Relaxed structures: Pm-3m RuAl(100) on Fm-3m Al(100)

8 cells of RuAl(100) on 9 of Al(100), with [01-1] along [011]; the film is strained by +0.2% and +0.2% in the plane and +0.0% along its normal. The learned potential PET-MAD placed the film on the substrate, for up to three pairs of terminations. DFT then relaxed up to 6 Å on each side of the interface, with the rest of the substrate held and the rest of the film rigid, and the same atoms of each slab alone.

The interface (86 Al and 32 Ru atoms), relaxed in r2SCAN+rVV10:
118
Lattice="8.4381 0 0 0 8.4381 0 0 0 35.84" pbc="T T F"
Al 1.404 1.403 6.79
Al 4.217 1.403 6.79
Al 7.029 1.403 6.79
Al 1.404 4.216 6.79
Al 4.217 4.216 6.79
Al 7.029 4.216 6.79
Al 1.404 7.028 6.79
Al 4.217 7.028 6.79
Al 7.029 7.028 6.79
Al 2.81 2.811 8.819
Al 5.623 2.811 8.819
Al 8.435 2.811 8.819
Al 2.81 5.624 8.819
Al 5.623 5.624 8.819
Al 8.435 5.624 8.819
Al 2.81 8.436 8.819
Al 5.623 8.436 8.819
Al 8.435 8.436 8.819
Al 1.406 1.406 10.833
Al 4.219 1.406 10.833
Al 7.031 1.406 10.833
Al 1.406 4.219 10.833
Al 4.219 4.219 10.833
Al 7.031 4.219 10.833
Al 1.406 7.032 10.833
Al 4.219 7.032 10.833
Al 7.031 7.032 10.833
Al 5.632 0.007 12.782
Al 8.431 0.006 12.782
Al 2.813 2.815 12.809
Al 5.632 2.806 12.782
Al 8.431 2.806 12.782
Al 0.002 5.625 12.809
Al 2.813 5.625 12.802
Al 5.623 5.625 12.809
Al 2.813 8.436 12.809
Al 7.032 1.406 14.69
Al 1.344 4.157 14.729
Al 4.282 4.156 14.729
Al 1.344 7.094 14.729
Al 4.282 7.094 14.729
Al 1.442 1.406 14.835
Al 4.184 1.406 14.836
Al 7.032 4.254 14.836
Al 7.032 6.997 14.835
Al 2.814 5.625 16.237
Al 5.657 0.03 16.755
Al 8.409 0.03 16.756
Al 5.657 2.782 16.755
Al 8.409 2.782 16.756
Al 2.815 3.285 17.491
Al 0.475 5.625 17.491
Al 5.154 5.625 17.491
Al 2.815 7.965 17.491
Ru 7.033 1.406 18.48
Ru 2.815 5.625 18.654
Ru 0.724 3.532 18.894
Ru 4.907 3.533 18.895
Ru 0.723 7.717 18.894
Ru 4.908 7.717 18.895
Ru 2.815 1.406 19.106
Ru 7.034 5.626 19.104
Al 0.572 1.406 20.296
Al 5.058 1.406 20.296
Al 7.035 3.383 20.295
Al 7.034 7.867 20.296
Al 2.815 3.64 20.378
Al 0.829 5.625 20.378
Al 4.8 5.625 20.378
Al 2.815 7.609 20.378
Ru 2.815 1.406 21.702
Ru 7.034 5.625 21.703
Ru 0.695 3.504 21.843
Ru 4.936 3.504 21.843
Ru 0.695 7.746 21.842
Ru 4.936 7.745 21.843
Ru 7.034 1.406 21.901
Ru 2.815 5.625 21.937
Al 0.737 1.406 23.338
Al 4.894 1.406 23.338
Al 2.815 3.471 23.336
Al 7.034 3.546 23.338
Al 0.662 5.625 23.336
Al 4.968 5.625 23.336
Al 7.034 7.703 23.338
Al 2.815 7.778 23.336
Ru 2.815 1.406 24.808
Ru 7.034 1.406 24.808
Ru 0.706 3.515 24.808
Ru 4.925 3.515 24.808
Ru 2.815 5.625 24.808
Ru 7.034 5.625 24.808
Ru 0.706 7.734 24.808
Ru 4.925 7.734 24.808
Al 0.706 1.405 26.255
Al 4.925 1.405 26.255
Al 2.815 3.514 26.255
Al 7.034 3.514 26.255
Al 0.706 5.624 26.255
Al 4.925 5.624 26.255
Al 2.815 7.734 26.255
Al 7.034 7.734 26.255
Ru 2.814 1.403 27.812
Ru 7.033 1.403 27.812
Ru 0.705 3.512 27.812
Ru 4.924 3.512 27.812
Ru 2.814 5.622 27.812
Ru 7.033 5.622 27.812
Ru 0.705 7.731 27.812
Ru 4.924 7.731 27.812
Al 0.705 1.406 29.073
Al 4.924 1.406 29.073
Al 2.815 3.515 29.073
Al 7.034 3.515 29.073
Al 0.705 5.625 29.073
Al 4.924 5.625 29.073
Al 2.815 7.734 29.073
Al 7.034 7.734 29.073

The strained slab of Pm-3m RuAl(100) alone (32 Al and 32 Ru atoms), relaxed in r2SCAN+rVV10:
64
Lattice="8.4381 0 0 0 8.4381 0 0 0 24" pbc="T T F"
Ru 2.815 1.715 6.961
Ru 7.034 1.715 6.961
Ru 0.705 3.208 6.961
Ru 4.924 3.208 6.961
Ru 2.815 5.934 6.961
Ru 7.034 5.934 6.961
Ru 0.705 7.427 6.961
Ru 4.924 7.427 6.961
Al 0.705 1.27 8.44
Al 4.924 1.27 8.44
Al 2.814 3.652 8.44
Al 7.033 3.652 8.44
Al 0.705 5.489 8.44
Al 4.924 5.489 8.44
Al 2.814 7.872 8.44
Al 7.033 7.871 8.44
Ru 2.814 1.462 9.844
Ru 7.033 1.461 9.844
Ru 0.705 3.461 9.844
Ru 4.924 3.461 9.844
Ru 2.814 5.681 9.844
Ru 7.034 5.681 9.844
Ru 0.705 7.68 9.844
Ru 4.924 7.68 9.844
Al 0.705 1.381 11.35
Al 4.924 1.381 11.35
Al 2.814 3.542 11.35
Al 7.033 3.542 11.35
Al 0.705 5.6 11.35
Al 4.924 5.6 11.35
Al 2.814 7.761 11.35
Al 7.034 7.761 11.35
Ru 2.814 1.407 12.805
Ru 7.033 1.407 12.805
Ru 0.705 3.516 12.805
Ru 4.924 3.516 12.805
Ru 2.814 5.625 12.805
Ru 7.033 5.625 12.805
Ru 0.705 7.735 12.805
Ru 4.924 7.735 12.805
Al 0.705 1.406 14.252
Al 4.924 1.406 14.252
Al 2.815 3.515 14.252
Al 7.034 3.515 14.252
Al 0.705 5.625 14.252
Al 4.924 5.625 14.252
Al 2.815 7.734 14.252
Al 7.034 7.734 14.252
Ru 2.813 1.404 15.809
Ru 7.032 1.404 15.809
Ru 0.704 3.513 15.809
Ru 4.923 3.513 15.809
Ru 2.813 5.623 15.809
Ru 7.032 5.623 15.809
Ru 0.704 7.732 15.809
Ru 4.923 7.732 15.809
Al 0.705 1.407 17.07
Al 4.924 1.407 17.07
Al 2.814 3.516 17.07
Al 7.033 3.516 17.07
Al 0.705 5.625 17.07
Al 4.924 5.625 17.07
Al 2.814 7.735 17.07
Al 7.033 7.735 17.07
